Relaxed structures from a DFT study of one Ag atom on free-standing monolayer 1H-WSe2 with one W vacancy

They can include metastable forms and reference structures, such as a clean host or a free molecule. Learned potentials proposed many of the starting structures, and made any amorphous part.

A slab (AgSe54W26, net moment 1 μB), relaxed in r2SCAN+rVV10:
81
Lattice="14.8463 8.5715 0 -14.8463 8.5715 0 0 0 17" pbc="T T F"
Se -0.035 2.023 6.739
Se 13.057 7.556 6.739
Se 1.862 16.046 6.72
Se 4.92 4.721 6.771
Se -4.944 4.75 6.758
Se -1.67 4.81 6.752
Se 1.647 4.79 6.765
Se -9.821 7.572 6.786
Se -6.577 7.595 6.764
Se -3.297 7.632 6.76
Se -0.006 7.632 6.768
Se 3.284 7.612 6.768
Se 6.569 7.577 6.76
Se 9.826 7.579 6.752
Se -11.605 10.411 6.823
Se 4.961 10.435 6.764
Se 8.241 10.444 6.758
Se -8.273 10.453 6.77
Se -4.969 10.459 6.768
Se -1.648 10.488 6.771
Se 1.638 10.476 6.77
Se 11.535 10.461 6.762
Se -6.632 13.298 6.768
Se -3.344 13.287 6.765
Se 3.359 13.257 6.786
Se 6.627 13.294 6.763
Se 0.008 13.382 6.823
W -1.694 2.922 8.417
W 1.58 2.908 8.438
W -6.582 5.689 8.433
W -3.311 5.735 8.43
W -0.009 5.731 8.433
W 3.294 5.714 8.439
W 6.568 5.679 8.435
W 4.942 8.54 8.434
W 8.205 8.537 8.43
W 11.45 8.544 8.417
W -8.203 8.551 8.442
W -4.944 8.56 8.434
W -1.654 8.582 8.435
W 1.642 8.574 8.437
W -9.922 11.395 8.446
W -6.624 11.401 8.438
W -3.321 11.4 8.438
W -0.002 11.433 8.446
W 3.32 11.366 8.442
W 6.609 11.393 8.433
W 9.886 11.413 8.423
W 5.006 14.23 8.449
W -4.987 14.252 8.433
W -1.748 14.287 8.438
W -11.477 8.457 8.471
W 1.764 14.248 8.471
Ag 0.221 16.992 8.601
Se -0.043 2.027 10.133
Se -4.94 4.743 10.098
Se 4.924 4.73 10.108
Se -1.673 4.8 10.103
Se 1.644 4.797 10.109
Se -9.79 7.566 10.12
Se -6.567 7.591 10.108
Se -3.297 7.626 10.105
Se -0.009 7.628 10.102
Se 3.287 7.613 10.105
Se 6.574 7.58 10.105
Se 9.834 7.586 10.103
Se 13.051 7.562 10.132
Se -11.602 10.431 10.084
Se 4.97 10.43 10.108
Se 8.249 10.444 10.098
Se -8.266 10.454 10.113
Se -4.969 10.456 10.105
Se -1.654 10.48 10.108
Se 1.64 10.469 10.113
Se 11.536 10.46 10.074
Se 3.38 13.233 10.12
Se -6.63 13.303 10.102
Se -3.352 13.287 10.109
Se 6.642 13.286 10.112
Se -0.008 13.37 10.084
Se 1.94 16 10.28

A slab (AgSe54W26, net moment 1 μB), relaxed in r2SCAN+rVV10:
81
Lattice="14.8463 8.5715 0 -14.8463 8.5715 0 0 0 17" pbc="T T F"
Se -0.001 2.217 6.72
Se -4.941 4.725 6.885
Se 4.939 4.725 6.885
Se -1.677 4.848 6.878
Se 1.675 4.848 6.878
Se -9.851 7.565 6.888
Se -6.591 7.579 6.893
Se -3.311 7.627 6.89
Se -0.001 7.647 6.886
Se 3.308 7.627 6.89
Se 6.589 7.579 6.893
Se 9.849 7.565 6.889
Se -11.596 10.419 6.915
Se -8.27 10.438 6.89
Se -4.977 10.442 6.893
Se 4.975 10.442 6.893
Se 8.268 10.438 6.89
Se 11.593 10.419 6.915
Se -1.658 10.46 6.9
Se 1.656 10.46 6.9
Se -6.622 13.289 6.896
Se -3.341 13.262 6.895
Se -0.001 13.299 6.923
Se 3.339 13.261 6.895
Se 6.62 13.289 6.896
Se -1.754 16.06 6.865
Se 1.753 16.059 6.863
Ag 0.001 0.232 8.399
W -1.607 2.942 8.528
W 1.604 2.942 8.528
W -0.001 5.759 8.55
W -6.582 5.673 8.56
W -3.325 5.731 8.556
W 3.323 5.731 8.556
W 6.58 5.673 8.56
W -11.52 8.453 8.559
W -8.233 8.535 8.56
W -4.962 8.549 8.564
W 4.959 8.549 8.564
W 8.23 8.535 8.56
W 11.518 8.453 8.56
W -1.656 8.566 8.565
W 1.654 8.566 8.565
W -9.921 11.391 8.553
W -6.626 11.387 8.563
W -3.332 11.376 8.568
W -0.001 11.393 8.575
W 3.33 11.375 8.568
W 6.624 11.387 8.563
W 9.919 11.391 8.553
W -4.979 14.237 8.565
W -1.704 14.183 8.581
W 1.701 14.183 8.58
W 4.977 14.237 8.565
Se -4.936 4.719 10.228
Se 4.934 4.719 10.228
Se -1.667 4.819 10.213
Se 1.665 4.819 10.212
Se -9.856 7.57 10.232
Se -6.594 7.577 10.23
Se -3.31 7.617 10.234
Se -0.001 7.631 10.235
Se 3.308 7.617 10.234
Se 6.592 7.577 10.23
Se 9.854 7.57 10.233
Se -11.614 10.426 10.175
Se -8.279 10.44 10.227
Se -4.982 10.439 10.238
Se 4.98 10.439 10.238
Se 8.277 10.44 10.227
Se 11.612 10.426 10.175
Se -1.662 10.454 10.239
Se 1.66 10.454 10.239
Se -6.627 13.289 10.23
Se -3.351 13.26 10.246
Se -0.001 13.298 10.235
Se 3.349 13.26 10.245
Se 6.625 13.289 10.23
Se -0.001 2.128 10.28
Se -1.755 16.069 10.259
Se 1.752 16.069 10.258

A slab (AgSe54W26, net moment 1 μB), relaxed in r2SCAN+rVV10:
81
Lattice="14.8463 8.5715 0 -14.8463 8.5715 0 0 0 17" pbc="T T F"
Se -12.946 7.473 6.718
Se -3.312 1.912 6.84
Se -0.04 2.044 6.801
Se -8.211 4.74 6.826
Se 4.922 4.746 6.831
Se -4.942 4.769 6.83
Se -1.671 4.827 6.823
Se 1.646 4.814 6.828
Se 8.215 4.75 6.832
Se -9.806 7.59 6.834
Se -6.572 7.615 6.829
Se 3.286 7.633 6.831
Se 6.571 7.599 6.828
Se 9.829 7.604 6.822
Se 13.052 7.58 6.794
Se -3.297 7.651 6.828
Se -0.007 7.652 6.832
Se -8.27 10.475 6.829
Se -4.969 10.479 6.831
Se -1.651 10.505 6.83
Se 1.64 10.494 6.828
Se 4.965 10.454 6.829
Se 8.244 10.466 6.829
Se -3.349 13.308 6.826
Se 3.371 13.266 6.833
Se -11.604 10.442 6.871
Se 0.001 13.397 6.867
W 4.924 2.845 8.501
W -4.961 2.863 8.498
W -1.694 2.942 8.497
W 1.578 2.927 8.501
W -9.84 5.68 8.5
W -6.582 5.71 8.5
W 3.294 5.735 8.5
W 6.568 5.7 8.5
W 9.86 5.702 8.498
W -3.311 5.756 8.5
W -0.009 5.752 8.499
Ag -14.625 8.442 8.496
W -11.477 8.479 8.501
W -8.203 8.573 8.501
W -4.944 8.582 8.5
W -1.653 8.604 8.5
W 1.641 8.595 8.5
W 4.942 8.561 8.5
W 8.205 8.559 8.499
W 11.451 8.566 8.495
W -6.624 11.422 8.5
W -3.32 11.421 8.499
W 3.32 11.387 8.5
W 6.61 11.415 8.5
W -0.002 11.455 8.499
W -1.747 14.312 8.494
W 1.764 14.27 8.498
Se 3.243 1.871 10.131
Se 0 13.399 10.127
Se -0.039 2.045 10.197
Se -8.212 4.74 10.175
Se 4.922 4.747 10.169
Se -4.941 4.768 10.169
Se -1.671 4.825 10.174
Se 1.646 4.814 10.171
Se 8.217 4.751 10.167
Se -9.805 7.59 10.167
Se -6.572 7.615 10.172
Se 3.285 7.634 10.169
Se 6.572 7.6 10.172
Se 9.833 7.605 10.173
Se 13.059 7.584 10.19
Se -3.296 7.651 10.172
Se -0.007 7.651 10.167
Se -8.269 10.475 10.172
Se -4.968 10.48 10.169
Se -1.65 10.506 10.168
Se 1.638 10.494 10.171
Se 4.965 10.454 10.172
Se 8.246 10.466 10.169
Se 11.536 10.481 10.153
Se -3.346 13.311 10.169
Se 3.369 13.267 10.166
Se -12.945 7.473 10.282

A slab (AgSe54W26, net moment 1 μB), relaxed in r2SCAN+rVV10:
81
Lattice="14.8463 8.5715 0 -14.8463 8.5715 0 0 0 17" pbc="T T F"
Se -0.04 2.094 6.8
Se -4.943 4.764 6.833
Se -1.666 4.848 6.812
Se 1.654 4.833 6.82
Se 4.938 4.75 6.833
Se 8.232 4.753 6.838
Se -9.834 7.588 6.82
Se -6.586 7.616 6.834
Se -3.308 7.648 6.831
Se 3.302 7.632 6.834
Se 6.592 7.603 6.833
Se 9.864 7.605 6.831
Se 13.123 7.578 6.821
Se -0.003 7.655 6.835
Se -8.264 10.474 6.833
Se -4.967 10.479 6.832
Se -1.657 10.488 6.833
Se 1.655 10.48 6.833
Se 4.969 10.455 6.831
Se 8.255 10.464 6.834
Se -3.329 13.313 6.831
Se 3.366 13.275 6.811
Se 6.628 13.314 6.835
Se 1.794 16.061 6.798
Se 3.255 1.879 6.87
Se 11.548 10.469 6.852
Se -0.006 13.338 6.851
Ag 0.32 0.185 8.497
W 4.934 2.849 8.502
W -4.952 2.86 8.503
W -1.704 2.987 8.502
W 1.605 2.966 8.501
W -6.583 5.711 8.502
W 3.304 5.732 8.502
W 6.582 5.703 8.504
W 9.88 5.705 8.505
W -3.309 5.752 8.502
W -0.004 5.758 8.502
W -11.476 8.479 8.501
W 11.494 8.547 8.504
W -8.23 8.568 8.502
W -4.954 8.583 8.502
W -1.659 8.593 8.502
W 1.654 8.587 8.502
W 4.956 8.562 8.503
W 8.229 8.558 8.504
W -6.617 11.42 8.503
W -3.321 11.42 8.503
W 0 11.425 8.502
W 3.327 11.401 8.502
W 6.612 11.411 8.502
W 1.735 14.174 8.5
W -1.698 14.253 8.504
W 4.984 14.261 8.501
Se 3.254 1.879 10.133
Se -0.041 2.092 10.202
Se 4.937 4.749 10.172
Se -4.943 4.765 10.172
Se -1.666 4.848 10.192
Se 1.653 4.832 10.183
Se 8.23 4.752 10.169
Se -9.835 7.587 10.182
Se -6.587 7.616 10.171
Se -3.307 7.648 10.173
Se 3.301 7.631 10.171
Se 6.591 7.603 10.175
Se 9.864 7.605 10.178
Se 13.125 7.577 10.186
Se -0.003 7.654 10.169
Se -8.265 10.473 10.172
Se -4.967 10.479 10.174
Se -1.656 10.488 10.171
Se 1.655 10.48 10.171
Se 4.969 10.456 10.174
Se 8.254 10.465 10.172
Se 11.549 10.471 10.154
Se -3.328 13.311 10.177
Se -0.004 13.338 10.152
Se 3.364 13.277 10.191
Se 6.627 13.314 10.169
Se 1.789 16.063 10.2

A slab (Se54W26), relaxed in r2SCAN+rVV10:
80
Lattice="14.8463 8.5715 0 -14.8463 8.5715 0 0 0 17" pbc="T T F"
Se -0.002 2.018 6.682
Se -1.661 4.832 6.728
Se 9.811 7.56 6.728
Se 11.564 10.444 6.71
Se -1.767 16.102 6.682
Se -4.95 4.749 6.756
Se 4.928 4.719 6.783
Se 1.659 4.787 6.76
Se -9.904 7.586 6.839
Se -6.605 7.592 6.787
Se -3.304 7.628 6.769
Se 0.002 7.639 6.771
Se 3.292 7.622 6.779
Se 6.568 7.585 6.769
Se -11.593 10.404 6.848
Se -8.278 10.44 6.796
Se -4.974 10.448 6.779
Se 8.239 10.45 6.756
Se -1.642 10.481 6.783
Se 1.646 10.486 6.796
Se 4.949 10.462 6.787
Se -6.635 13.288 6.771
Se -3.336 13.279 6.76
Se 3.305 13.322 6.839
Se 6.594 13.313 6.795
Se 0.021 13.376 6.848
Se 1.538 16.233 7.03
W -1.606 2.897 8.331
W 11.515 8.48 8.331
W 1.615 2.901 8.446
W -6.585 5.682 8.447
W -3.308 5.716 8.425
W -0.003 5.727 8.421
W 3.302 5.717 8.443
W 6.576 5.684 8.442
W -4.954 8.55 8.447
W 8.223 8.544 8.425
W -1.654 8.572 8.442
W 4.945 8.553 8.447
W -3.32 11.391 8.443
W 6.614 11.399 8.447
W 9.914 11.397 8.396
W -4.98 14.248 8.421
W -1.724 14.26 8.446
W -8.232 8.545 8.473
W 1.646 8.574 8.451
W -9.918 11.398 8.471
W -6.622 11.397 8.452
W -0.003 11.428 8.471
W 3.311 11.394 8.472
W 4.97 14.251 8.497
W -11.532 8.494 8.553
W 1.705 14.278 8.553
Se 0.014 1.845 9.966
Se 11.619 10.412 9.987
Se -1.61 16.175 9.965
Se 3.254 1.89 10.137
Se -4.923 4.712 10.091
Se -1.648 4.746 10.069
Se 4.933 4.745 10.12
Se 1.642 4.796 10.105
Se -6.576 7.58 10.125
Se -3.297 7.603 10.106
Se -0.008 7.613 10.106
Se 3.294 7.614 10.117
Se 6.594 7.591 10.106
Se 9.893 7.592 10.069
Se -4.966 10.449 10.117
Se 4.974 10.443 10.125
Se 8.285 10.446 10.091
Se -8.259 10.454 10.134
Se -1.662 10.464 10.12
Se 1.644 10.464 10.134
Se -6.617 13.31 10.106
Se -3.352 13.29 10.105
Se -0.029 13.346 10.137
Se 6.638 13.288 10.131
Se -9.83 7.575 10.174
Se 3.351 13.263 10.174
Se 1.81 16.075 10.318
